Relaxed structures: F-43m GaN(110) on I4mm BaSrTi2O6(100) [perovskite (110)]

3 cells of GaN(110) on 1 of BaSrTi2O6(100), with [1-1-2] along [010]; the film is strained by +1.8% and +1.3% in the plane and −0.6% along its normal. The learned potential PET-MAD placed the film on the substrate, for up to three pairs of terminations. DFT then relaxed up to 6 Å on each side of the interface, with the rest of the substrate held and the rest of the film rigid, and the same atoms of each slab alone.

The interface (7 Ba, 36 Ga, 36 N, 42 O, 7 Sr and 14 Ti atoms), relaxed in r2SCAN+rVV10:
142
Lattice="5.5771 0 0 0 7.928 0 0 0 51.2" pbc="T T F"
O 1.207 2.054 6.825
O 4.337 5.779 6.824
Ba 5.574 7.88 7.747
O 2.77 7.865 7.87
Ti 2.512 1.963 7.985
O 2.804 3.895 7.984
Sr 5.548 3.917 7.996
Ti 3.041 5.895 7.993
O 4.341 1.905 9.2
O 1.213 5.858 9.179
O 1.497 1.866 9.474
O 4.062 5.955 9.48
Ti 5.515 1.982 10.71
O 5.566 3.871 10.706
Ti 0.052 5.98 10.707
O 0.016 7.843 10.717
Sr 2.796 7.917 10.742
Ba 2.774 3.931 10.751
O 1.398 1.908 12.113
O 4.179 1.908 12.113
O 1.391 5.872 12.12
O 4.186 5.872 12.12
Ti 2.788 1.984 13.51
O 2.788 3.88 13.51
Sr 0 3.954 13.51
Ti 2.788 5.948 13.51
O 2.788 7.844 13.51
Ba 0 7.895 13.51
O 1.398 1.908 14.908
O 4.179 1.908 14.908
O 1.391 5.872 14.901
O 4.186 5.872 14.901
Ti 0 1.984 16.299
O 0 3.88 16.299
Ba 2.788 3.931 16.299
Ti 0 5.948 16.299
O 0 7.844 16.299
Sr 2.788 7.918 16.299
O 1.398 1.908 17.69
O 4.179 1.908 17.69
O 1.391 5.872 17.697
O 4.186 5.872 17.697
Ti 2.788 1.984 19.087
O 2.788 3.88 19.087
Sr 0 3.954 19.087
Ti 2.788 5.948 19.087
O 2.788 7.844 19.087
Ba 0 7.895 19.087
O 4.287 1.963 20.425
O 1.391 5.848 20.444
O 1.514 1.889 20.536
O 4.19 5.87 20.517
O 0.042 7.849 21.819
Sr 2.758 0.028 21.861
Ti 5.5 1.94 21.906
O 0.049 3.892 21.94
Ba 2.766 3.897 21.871
Ti 5.543 5.957 21.857
O 4.165 1.809 23.123
O 1.577 6.073 23.177
O 4.303 5.915 23.36
O 1.403 1.853 23.568
O 2.821 3.915 24.52
Sr 5.405 3.911 24.488
Ti 2.619 5.867 24.688
Ba 0 7.843 24.657
Ti 2.69 2.169 25.022
O 2.871 7.691 25.305
O 4.365 2.144 25.731
O 1.099 5.535 25.68
N 1.668 2.621 26.82
N 3.587 5.332 26.953
N 5.352 0.011 27.234
Ga 5.45 1.879 27.241
Ga 1.819 4.605 27.154
Ga 3.597 7.243 27.155
Ga 2.628 1.98 28.547
Ga 4.505 4.661 28.536
N 2.579 0.035 28.624
N 0.785 5.26 28.642
Ga 0.765 7.232 28.644
N 4.45 2.702 28.651
N 1.687 2.648 30.146
N 5.405 0.01 30.239
Ga 5.408 1.979 30.216
Ga 1.718 4.618 30.212
N 3.56 5.31 30.162
Ga 3.562 7.282 30.199
Ga 4.491 4.637 31.75
N 2.619 0.017 31.771
Ga 2.628 1.983 31.752
N 4.474 2.665 31.774
N 0.767 5.294 31.772
Ga 0.777 7.267 31.781
N 5.413 0.013 33.34
Ga 5.423 1.985 33.34
N 1.695 2.656 33.34
Ga 1.705 4.628 33.34
N 3.554 5.299 33.34
Ga 3.564 7.271 33.34
N 2.625 0.013 34.92
Ga 2.634 1.985 34.92
N 4.484 2.656 34.92
Ga 4.493 4.628 34.92
N 0.765 5.299 34.92
Ga 0.775 7.271 34.92
N 5.413 0.013 36.5
Ga 5.423 1.985 36.5
N 1.695 2.656 36.5
Ga 1.705 4.628 36.5
N 3.554 5.299 36.5
Ga 3.564 7.271 36.5
N 2.625 0.013 38.08
Ga 2.634 1.985 38.08
N 4.484 2.656 38.08
Ga 4.493 4.628 38.08
N 0.765 5.299 38.08
Ga 0.775 7.271 38.08
N 5.413 0.013 39.66
Ga 5.423 1.985 39.66
N 1.695 2.656 39.66
Ga 1.705 4.628 39.66
N 3.554 5.299 39.66
Ga 3.564 7.271 39.66
N 2.633 0.007 41.241
Ga 2.643 1.979 41.214
N 4.492 2.65 41.241
Ga 4.502 4.622 41.214
N 0.774 5.292 41.241
Ga 0.784 7.264 41.214
N 5.403 0.017 42.821
N 1.685 2.66 42.821
N 3.544 5.303 42.821
Ga 5.437 1.974 42.86
Ga 1.719 4.617 42.86
Ga 3.578 7.259 42.86
Ga 2.817 1.85 44.159
Ga 4.676 4.493 44.159
Ga 0.958 7.136 44.159
N 2.6 0.027 44.379
N 4.459 2.67 44.379
N 0.741 5.313 44.379

The strained slab of F-43m GaN(110) alone (36 Ga and 36 N atoms), relaxed in r2SCAN+rVV10:
72
Lattice="5.5771 0 0 0 7.928 0 0 0 30.72" pbc="T T F"
N 5.398 0.025 6.692
N 1.68 2.668 6.692
N 3.539 5.311 6.692
Ga 0.035 1.851 6.908
Ga 1.894 4.493 6.908
Ga 3.753 7.136 6.908
Ga 2.654 1.973 8.216
Ga 4.513 4.615 8.216
Ga 0.795 7.258 8.216
N 2.62 0.018 8.252
N 4.479 2.661 8.252
N 0.761 5.303 8.252
N 5.425 0.007 9.837
N 1.707 2.65 9.837
N 3.566 5.292 9.838
Ga 5.436 1.978 9.857
Ga 1.717 4.621 9.857
Ga 3.576 7.264 9.857
N 2.63 0.013 11.416
Ga 2.641 1.984 11.409
N 4.489 2.655 11.416
Ga 4.5 4.626 11.409
N 0.771 5.298 11.416
Ga 0.782 7.269 11.409
N 5.422 0.011 12.988
Ga 5.432 1.983 12.988
N 1.704 2.653 12.988
Ga 1.714 4.625 12.988
N 3.563 5.296 12.988
Ga 3.573 7.268 12.988
N 2.634 0.011 14.568
Ga 2.643 1.983 14.568
N 4.492 2.653 14.568
Ga 4.502 4.625 14.568
N 0.774 5.296 14.568
Ga 0.784 7.268 14.568
N 5.422 0.011 16.148
Ga 5.432 1.983 16.148
N 1.704 2.653 16.148
Ga 1.714 4.625 16.148
N 3.563 5.296 16.148
Ga 3.573 7.268 16.148
N 2.634 0.011 17.727
Ga 2.643 1.983 17.728
N 4.492 2.653 17.727
Ga 4.502 4.625 17.728
N 0.774 5.296 17.727
Ga 0.784 7.268 17.728
N 5.422 0.011 19.308
Ga 5.432 1.983 19.308
N 1.704 2.653 19.308
Ga 1.714 4.625 19.308
N 3.563 5.296 19.308
Ga 3.573 7.268 19.308
N 2.642 0.004 20.889
Ga 2.652 1.976 20.861
N 4.501 2.647 20.889
Ga 4.511 4.619 20.861
N 0.783 5.29 20.889
Ga 0.793 7.262 20.861
N 5.412 0.015 22.468
Ga 5.446 1.971 22.507
N 1.694 2.657 22.468
Ga 1.728 4.614 22.507
N 3.553 5.3 22.468
Ga 3.587 7.257 22.507
Ga 2.826 1.848 23.807
Ga 4.685 4.491 23.807
Ga 0.967 7.133 23.807
N 2.609 0.025 24.026
N 4.468 2.667 24.026
N 0.75 5.31 24.026
